Relaxed surfaces of NiPdO4 (P2/c)

Miller indices refer to the conventional cell with roughly a = 4.2 Å, b = 5.9 Å, c = 5.1 Å, beta = 89.6°. A slab's termination, or an adsorbate's site, needn't be the most stable one. Unless it was free, the lattice is the bulk crystal's, which may come from another functional.

A (100) slab (6 Ni, 24 O and 6 Pd atoms), relaxed in r2SCAN+rVV10:
36
Lattice="5.0361 0 0 0 5.8344 0 0 0 24.749" pbc="T T F"
O 4.659 0.647 7.143
O 2.048 2.111 7.116
O 4.567 3.723 7.116
O 2.141 5.187 7.143
Ni 1.261 0.708 8.089
Pd 3.778 2.16 8.087
Pd 1.26 3.675 8.087
Ni 3.779 5.126 8.089
O 2.902 0.649 9.031
O 0.384 5.185 9.031
O 0.469 2.113 9.057
O 2.987 3.721 9.057
O 4.695 0.649 11.432
O 2.091 2.113 11.404
O 4.609 3.722 11.404
O 2.177 5.186 11.432
Ni 1.3 0.709 12.374
Pd 3.818 2.159 12.374
Pd 1.3 3.675 12.374
Ni 3.818 5.126 12.374
O 2.941 0.649 13.317
O 0.51 2.113 13.344
O 3.028 3.722 13.344
O 0.423 5.186 13.317
O 4.734 0.649 15.718
O 2.131 2.113 15.692
O 4.649 3.721 15.692
O 2.216 5.185 15.718
Ni 1.339 0.708 16.66
Pd 3.858 2.16 16.662
Pd 1.34 3.675 16.662
Ni 3.857 5.126 16.66
O 2.978 0.647 17.606
O 0.552 2.111 17.633
O 3.07 3.723 17.633
O 0.46 5.187 17.606

A (100) slab (10 Ni, 40 O and 10 Pd atoms), relaxed in r2SCAN+rVV10 with the first 20 atoms held:
60
Lattice="5.0361 0 0 0 5.8344 0 0 0 33.2784" pbc="T T F"
O 2.941 0.649 13.317
O 0.509 2.113 13.344
O 3.027 3.722 13.344
O 0.423 5.186 13.317
O 4.736 0.649 15.697
O 2.132 2.113 15.669
O 4.65 3.722 15.669
O 2.218 5.186 15.697
Ni 1.341 0.709 16.639
Pd 3.859 2.159 16.639
Pd 1.341 3.675 16.639
Ni 3.859 5.126 16.639
O 2.982 0.649 17.581
O 0.55 2.113 17.609
O 3.068 3.722 17.609
O 0.464 5.186 17.581
O 2.173 2.113 19.934
O 4.691 3.722 19.934
O 4.777 0.649 19.962
O 2.259 5.186 19.962
O 4.659 0.647 7.143
O 2.048 2.111 7.116
O 4.567 3.723 7.116
O 2.141 5.187 7.143
Ni 1.261 0.708 8.089
Pd 3.778 2.16 8.087
Pd 1.26 3.675 8.087
Ni 3.779 5.126 8.089
O 2.902 0.649 9.031
O 0.384 5.185 9.031
O 0.469 2.113 9.057
O 2.987 3.721 9.057
O 4.695 0.649 11.432
O 2.091 2.113 11.404
O 4.609 3.722 11.404
O 2.177 5.186 11.432
Ni 1.3 0.709 12.374
Pd 3.818 2.159 12.374
Pd 1.3 3.675 12.374
Ni 3.818 5.126 12.374
Ni 1.382 0.709 20.904
Pd 3.9 2.159 20.904
Pd 1.382 3.675 20.904
Ni 3.9 5.126 20.904
O 3.023 0.649 21.847
O 0.505 5.186 21.847
O 0.592 2.113 21.874
O 3.11 3.722 21.874
O 4.816 0.649 24.248
O 2.213 2.113 24.221
O 4.731 3.721 24.221
O 2.298 5.185 24.248
Ni 1.421 0.708 25.189
Pd 3.941 2.16 25.191
Pd 1.423 3.675 25.191
Ni 3.939 5.126 25.189
O 3.06 0.647 26.135
O 0.542 5.187 26.135
O 0.634 2.111 26.162
O 3.152 3.723 26.162
